Relaxed crystal structures

Zr2B2N (R-3m), relaxed in r2SCAN:
{"group": "R-3m", "cell": {"a": 3.192, "c": 37.421}, "sites": [["Zr", "3a", 0, 0, 0], ["Zr", "6c", 0, 0, 0.4061], ["Zr", "3b", 0, 0, 0.5], ["N", "6c", 0, 0, 0.2994], ["B", "6c", 0, 0, 0.1193], ["B", "6c", 0, 0, 0.2136]]}

Zr7B8N3 (P-3m1), relaxed in r2SCAN:
{"group": "P-3m1", "cell": {"a": 3.186, "c": 22.298}, "sites": [["Zr", "2d", "1/3", "2/3", 0.0598], ["Zr", "2c", 0, 0, 0.1835], ["Zr", "2c", 0, 0, 0.3411], ["Zr", "1b", 0, 0, 0.5], ["N", "1a", 0, 0, 0], ["N", "2d", "1/3", "2/3", 0.8808], ["B", "2d", "1/3", "2/3", 0.2611], ["B", "2d", "1/3", "2/3", 0.7375], ["B", "2d", "1/3", "2/3", 0.4205], ["B", "2d", "1/3", "2/3", 0.5793]]}

Zr2TaN3 (P63/mmc), relaxed in r2SCAN:
{"group": "P6_3/mmc", "cell": {"a": 3.128, "c": 16.282}, "sites": [["Ta", "2b", 0, 0, 0.25], ["Zr", "4f", "1/3", "2/3", 0.0806], ["N", "2a", 0, 0, 0], ["N", "4f", "1/3", "2/3", 0.6698]]}

Sc2TaN3 (P63/mmc), relaxed in r2SCAN:
{"group": "P6_3/mmc", "cell": {"a": 3.096, "c": 15.742}, "sites": [["Ta", "2b", 0, 0, 0.25], ["Sc", "4f", "1/3", "2/3", 0.0832], ["N", "2a", 0, 0, 0], ["N", "4f", "1/3", "2/3", 0.6662]]}

Zr9B10N4 (P-6m2), relaxed in r2SCAN:
{"group": "P-6m2", "cell": {"a": 3.186, "c": 28.558}, "sites": [["Zr", "1a", 0, 0, 0], ["Zr", "2i", "2/3", "1/3", 0.0947], ["Zr", "2h", "1/3", "2/3", 0.1909], ["Zr", "2h", "1/3", "2/3", 0.314], ["Zr", "2h", "1/3", "2/3", 0.438], ["N", "2h", "1/3", "2/3", 0.05], ["N", "2g", 0, 0, 0.1401], ["B", "2g", 0, 0, 0.2525], ["B", "2i", "2/3", "1/3", 0.2518], ["B", "2g", 0, 0, 0.376], ["B", "2i", "2/3", "1/3", 0.376], ["B", "1b", 0, 0, 0.5], ["B", "1f", "2/3", "1/3", 0.5]]}

Zr7B8N3 (R-3m), relaxed in r2SCAN:
{"group": "R-3m", "cell": {"a": 3.185, "c": 133.852}, "sites": [["Zr", "3a", 0, 0, 0], ["Zr", "6c", 0, 0, 0.687], ["Zr", "6c", 0, 0, 0.0405], ["Zr", "6c", 0, 0, 0.3944], ["Zr", "6c", 0, 0, 0.4206], ["Zr", "6c", 0, 0, 0.4471], ["Zr", "6c", 0, 0, 0.4735], ["Zr", "3b", 0, 0, 0.5], ["N", "6c", 0, 0, 0.343], ["N", "6c", 0, 0, 0.3643], ["N", "6c", 0, 0, 0.7169], ["B", "6c", 0, 0, 0.074], ["B", "6c", 0, 0, 0.7408], ["B", "6c", 0, 0, 0.1005], ["B", "6c", 0, 0, 0.7672], ["B", "6c", 0, 0, 0.127], ["B", "6c", 0, 0, 0.7936], ["B", "6c", 0, 0, 0.1534], ["B", "6c", 0, 0, 0.8201]]}

Zr7B8N3 (R3m), relaxed in r2SCAN:
{"group": "R3m", "cell": {"a": 3.181, "c": 67.09}, "sites": [["Zr", "3a", 0, 0, 0], ["Zr", "3a", 0, 0, 0.7082], ["Zr", "3a", 0, 0, 0.4147], ["Zr", "3a", 0, 0, 0.7895], ["Zr", "3a", 0, 0, 0.842], ["Zr", "3a", 0, 0, 0.8948], ["Zr", "3a", 0, 0, 0.9477], ["N", "3a", 0, 0, 0.3549], ["N", "3a", 0, 0, 0.0602], ["N", "3a", 0, 0, 0.1018], ["B", "3a", 0, 0, 0.1492], ["B", "3a", 0, 0, 0.4818], ["B", "3a", 0, 0, 0.2018], ["B", "3a", 0, 0, 0.535], ["B", "3a", 0, 0, 0.2545], ["B", "3a", 0, 0, 0.5879], ["B", "3a", 0, 0, 0.3071], ["B", "3a", 0, 0, 0.641]]}
